Relaxed point defects in Cd2ZnCaTe4 (I-4)

Each is one defect in a periodic cell, named by the atoms that it adds and removes. Nearby atoms may have rearranged, and its site needn't be the most stable one. Unless it was free, the lattice is the bulk crystal's, which may come from another functional.

One Ca vacancy (Ca15Cd32Te64Zn16, charge -2), relaxed in r2SCAN:
127
Lattice="13.1071 13.1071 0 -13.1071 13.1071 0 0 13.1071 13.2548" pbc="T T T"
Zn -3.279 3.281 0.003
Cd -0.006 6.56 0.01
Zn -3.276 9.855 0.001
Cd -6.532 13.097 0.002
Zn -9.823 16.378 0.001
Zn 3.278 22.911 0.001
Cd 0.005 26.201 0.008
Te -1.635 4.745 1.524
Te -4.924 8.362 1.498
Te 1.636 8.368 1.516
Te -8.199 11.305 1.513
Te -1.62 11.332 1.484
Te 4.918 11.311 1.517
Te -11.481 14.921 1.513
Te -4.898 14.924 1.475
Te 1.638 14.916 1.478
Te 8.179 14.917 1.505
Te -8.189 17.859 1.515
Te -1.642 17.86 1.488
Te 4.891 17.854 1.487
Te 1.607 21.442 1.471
Te -4.922 21.467 1.501
Te -1.643 24.408 1.526
Cd -6.554 9.832 3.313
Cd -0.031 9.83 3.316
Cd 6.558 9.834 3.313
Ca -9.829 13.126 3.33
Ca -3.277 13.118 3.295
Ca 3.254 13.136 3.292
Ca 9.844 13.143 3.331
Cd -6.552 16.356 3.309
Cd 0.004 16.388 3.259
Cd 6.553 16.416 3.309
Ca -9.844 19.655 3.331
Ca -3.256 19.664 3.292
Ca 3.273 19.68 3.293
Ca 9.823 19.673 3.325
Cd 0.032 22.943 3.316
Cd -0.001 29.491 3.364
Te -1.466 8.173 5.142
Te -5.083 11.476 5.115
Te 1.474 11.465 5.109
Te 5.088 14.749 5.104
Te -1.462 14.757 5.103
Te -11.634 18.027 5.138
Te -5.081 18.027 5.1
Te 1.47 18.021 5.103
Te 8.057 18.001 5.144
Te -8.023 21.306 5.116
Te -1.466 21.312 5.117
Te 5.087 21.299 5.12
Te -5.071 24.577 5.115
Te 1.471 24.601 5.143
Te -1.464 27.849 5.146
Te -8.055 14.78 5.151
Zn -0.005 13.104 6.618
Cd -3.286 16.376 6.613
Cd 3.282 16.388 6.615
Zn -6.581 19.637 6.642
Zn 0.01 19.67 6.623
Zn 6.583 19.66 6.626
Cd 9.818 22.913 6.622
Cd 3.283 22.956 6.626
Zn -6.521 26.24 6.639
Zn 6.524 26.218 6.625
Cd -9.856 22.906 6.653
Cd -3.253 22.964 6.66
Zn 0.096 26.316 6.741
Cd -3.149 29.576 6.748
Zn -0.09 32.665 6.73
Cd 3.137 29.398 6.753
Te -1.649 11.633 8.133
Te -4.926 14.585 8.146
Te 1.639 14.583 8.139
Te -8.247 18.192 8.123
Te -1.65 18.195 8.127
Te 4.915 18.193 8.137
Te -4.924 21.139 8.137
Te -8.191 24.745 8.122
Te -1.643 24.785 8.149
Te -4.875 27.694 8.138
Te -11.478 21.103 8.152
Te 1.635 21.149 8.151
Te 8.222 21.102 8.164
Te 4.872 24.784 8.156
Te -1.411 31.096 8.35
Te 1.397 27.896 8.371
Ca -0.003 16.4 9.939
Cd -3.285 19.671 9.94
Cd 3.286 19.674 9.941
Ca 0.004 22.994 9.95
Ca 6.551 22.953 9.915
Cd -9.818 26.212 9.938
Cd 9.821 26.209 9.939
Cd 3.153 26.331 9.87
Ca -6.514 29.504 9.935
Ca 6.511 29.516 9.928
Cd -3.149 32.661 9.865
Ca -0.007 36.027 9.941
Ca -6.557 22.953 9.961
Cd -3.17 26.341 10.017
Cd 3.161 32.648 10.009
Te -1.593 28.086 11.517
Te 1.608 30.896 11.522
Te -1.801 14.741 11.741
Te -4.755 18.025 11.738
Te 1.811 18.033 11.746
Te -8.393 21.268 11.716
Te -1.801 21.308 11.736
Te 4.757 21.308 11.748
Te -11.296 24.574 11.737
Te -4.712 24.612 11.723
Te 8.359 24.573 11.749
Te -8.342 27.855 11.734
Te 4.721 27.86 11.727
Te -4.702 31.132 11.733
Te -1.791 34.366 11.742
Te 1.807 24.627 11.753
Cd -0.095 26.339 13.132
Zn -3.165 29.399 13.148
Zn 3.177 29.582 13.146
Cd 0.091 32.634 13.126
Zn 3.26 22.971 13.24
Cd 6.524 26.235 13.222
Cd -6.525 32.739 13.222
Cd 6.525 32.771 13.248
Zn -3.25 36.015 13.234
